Relaxed structures: P-6m2 LiPd(10-10) on I-42d ZnCN2(110)

6 cells of LiPd(10-10) on 2 of ZnCN2(110), with [1-210] along [001]; the film is strained by −0.7% and −1.3% in the plane and +1.0% along its normal. The learned potential PET-MAD placed the film on the substrate, for up to three pairs of terminations. DFT then relaxed up to 6 Å on each side of the interface, with the rest of the substrate held and the rest of the film rigid, and the same atoms of each slab alone.

The interface (24 C, 30 Li, 48 N, 30 Pd and 24 Zn atoms), relaxed in r2SCAN+rVV10:
156
Lattice="5.4492 0 0 0 12.2934 0 0 0 43.2" pbc="T T F"
N 3.701 1.43 7.122
N 0.976 7.576 7.122
C 4.797 1.826 7.35
C 2.072 7.973 7.35
N 0.507 2.255 7.558
N 3.232 8.402 7.558
Zn 0.602 4.112 7.938
N 4.515 5.273 7.873
Zn 3.327 10.259 7.938
N 1.791 11.42 7.873
Zn 2.042 1.153 7.997
Zn 4.766 7.299 7.997
C 3.394 4.938 8.227
C 0.67 11.084 8.227
N 2.289 4.678 8.664
N 5.013 10.825 8.664
N 2.243 1.418 10.052
N 4.968 7.565 10.052
C 3.361 1.137 10.447
C 0.636 7.284 10.447
Zn 2.045 4.971 10.647
Zn 4.769 11.118 10.647
N 4.482 0.795 10.801
N 1.757 6.941 10.801
N 0.428 3.847 10.896
N 3.153 9.993 10.896
Zn 0.665 1.841 11.14
Zn 3.389 7.987 11.14
C 4.77 4.223 11.257
C 2.046 10.37 11.257
N 3.667 4.548 11.659
N 0.943 10.694 11.659
N 0.929 1.615 13.127
N 3.653 7.761 13.127
C 2.043 1.948 13.512
C 4.768 8.095 13.512
Zn 3.406 4.331 13.645
Zn 0.681 10.477 13.645
N 3.158 2.333 13.846
N 0.433 8.48 13.846
N 1.796 5.407 14.002
N 4.52 11.553 14.002
Zn 4.768 1.258 14.203
Zn 2.043 7.404 14.203
C 0.681 5.022 14.336
C 3.406 11.168 14.336
N 5.016 4.688 14.721
N 2.291 10.835 14.721
N 5.016 1.459 16.201
N 2.291 7.606 16.201
C 0.681 1.125 16.586
C 3.406 7.272 16.586
Zn 4.768 4.889 16.718
Zn 2.043 11.036 16.718
N 1.796 0.74 16.92
N 4.52 6.887 16.92
N 3.158 3.813 17.075
N 0.433 9.96 17.075
Zn 3.406 1.816 17.277
Zn 0.681 7.963 17.277
C 2.043 4.198 17.409
C 4.768 10.345 17.409
N 0.929 4.532 17.794
N 3.653 10.679 17.794
N 3.651 1.63 19.288
N 0.918 7.765 19.278
C 4.765 1.943 19.69
C 2.035 8.096 19.655
Zn 0.644 4.31 19.765
Zn 3.386 10.472 19.784
N 0.426 2.317 20.048
N 3.152 8.478 19.976
N 4.504 5.404 20.114
N 1.795 11.575 20.133
Zn 2.062 1.272 20.416
C 3.382 5.022 20.415
Zn 4.758 7.403 20.364
C 0.673 11.206 20.448
N 2.264 4.693 20.783
N 5 10.893 20.82
N 2.394 1.392 22.405
N 5.009 7.582 22.355
C 0.674 7.226 22.716
C 3.496 1.087 22.833
Zn 2.116 4.869 22.774
Zn 4.755 10.987 22.805
N 1.794 6.834 23.039
N 3.127 9.932 23.062
N 4.589 0.701 23.26
C 2.018 10.316 23.415
N 0.714 3.665 23.457
C 4.971 4.061 23.513
N 3.825 4.431 23.556
Zn 3.413 7.943 23.56
Zn 0.902 1.642 23.771
N 0.923 10.635 23.859
Pd 4.195 0.094 25.596
Pd 1.376 3.806 25.64
Li 0.121 10.139 25.631
Pd 4.093 3.929 25.749
Pd 1.452 12.288 25.656
Pd 1.513 7.984 25.774
Pd 4.243 8.01 25.875
Li 2.887 10.15 26.086
Li 0.107 5.932 26.245
Li 2.801 5.955 26.153
Li 2.778 1.931 26.374
Li 0.066 1.931 26.519
Pd 2.758 3.935 28.044
Pd 0.084 12.143 28.003
Pd 2.831 12.166 27.98
Pd 0.055 3.94 28.072
Pd 0.146 8.025 28.116
Pd 2.83 8.04 28.105
Li 1.468 10.104 28.668
Li 4.209 10.092 28.673
Li 1.439 1.875 28.827
Li 4.149 1.888 28.834
Li 1.458 5.987 28.783
Li 4.17 5.987 28.751
Pd 1.44 3.936 30.431
Pd 4.157 3.938 30.424
Pd 4.191 8.033 30.436
Pd 1.457 12.119 30.387
Pd 4.178 12.114 30.398
Pd 1.469 8.039 30.462
Li 0.093 1.884 31.268
Li 2.818 1.884 31.268
Li 0.093 5.981 31.268
Li 2.818 5.981 31.268
Li 0.093 10.079 31.268
Li 2.818 10.079 31.268
Pd 0.091 3.931 32.826
Pd 2.815 3.931 32.826
Pd 0.091 8.029 32.826
Pd 2.815 8.029 32.826
Pd 0.091 12.127 32.826
Pd 2.815 12.127 32.826
Li 1.459 1.883 33.697
Li 4.184 1.883 33.697
Li 1.459 5.981 33.697
Li 4.184 5.981 33.697
Li 1.459 10.079 33.697
Li 4.184 10.079 33.697
Pd 1.445 3.93 35.207
Pd 4.169 3.93 35.207
Pd 1.445 8.027 35.207
Pd 4.169 8.027 35.207
Pd 1.445 12.125 35.207
Pd 4.169 12.125 35.207
Li 0.082 1.881 36.194
Li 2.807 1.881 36.194
Li 0.082 5.979 36.194
Li 2.807 5.979 36.194
Li 0.082 10.076 36.194
Li 2.807 10.076 36.194

The strained slab of P-6m2 LiPd(10-10) alone (30 Li and 30 Pd atoms), relaxed in r2SCAN+rVV10:
60
Lattice="5.4492 0 0 0 12.2934 0 0 0 24" pbc="T T F"
Pd 1.425 3.952 6.763
Pd 4.15 3.951 6.763
Pd 1.425 8.049 6.764
Pd 4.15 8.049 6.764
Pd 1.425 12.148 6.761
Pd 4.15 12.15 6.762
Li 0.066 1.903 7.217
Li 2.787 1.903 7.216
Li 0.062 6.001 7.215
Li 2.788 6 7.212
Li 0.061 10.1 7.211
Li 2.787 10.1 7.208
Pd 0.063 3.953 9.083
Pd 2.788 3.954 9.083
Pd 0.064 8.051 9.084
Pd 2.788 8.051 9.083
Pd 0.064 12.149 9.082
Pd 2.788 12.149 9.081
Li 1.425 1.904 9.774
Li 4.15 1.905 9.772
Li 1.427 6.002 9.769
Li 4.151 6.003 9.769
Li 1.427 10.1 9.77
Li 4.151 10.101 9.77
Pd 1.427 3.954 11.439
Pd 4.151 3.953 11.439
Pd 1.427 8.051 11.439
Pd 4.151 8.052 11.439
Pd 1.427 12.149 11.438
Pd 4.151 12.149 11.438
Li 0.067 1.905 12.273
Li 2.791 1.905 12.273
Li 0.067 6.003 12.273
Li 2.791 6.003 12.273
Li 0.067 10.1 12.273
Li 2.791 10.1 12.273
Pd 0.064 3.953 13.831
Pd 2.789 3.953 13.831
Pd 0.064 8.05 13.831
Pd 2.789 8.05 13.831
Pd 0.064 12.148 13.831
Pd 2.789 12.148 13.831
Li 1.433 1.904 14.702
Li 4.157 1.904 14.702
Li 1.433 6.002 14.702
Li 4.157 6.002 14.702
Li 1.433 10.1 14.702
Li 4.157 10.1 14.702
Pd 1.418 3.951 16.211
Pd 4.143 3.951 16.211
Pd 1.418 8.049 16.211
Pd 4.143 8.049 16.211
Pd 1.418 12.146 16.211
Pd 4.143 12.146 16.211
Li 0.056 1.902 17.199
Li 2.78 1.902 17.199
Li 0.056 6 17.199
Li 2.78 6 17.199
Li 0.056 10.098 17.199
Li 2.78 10.098 17.199
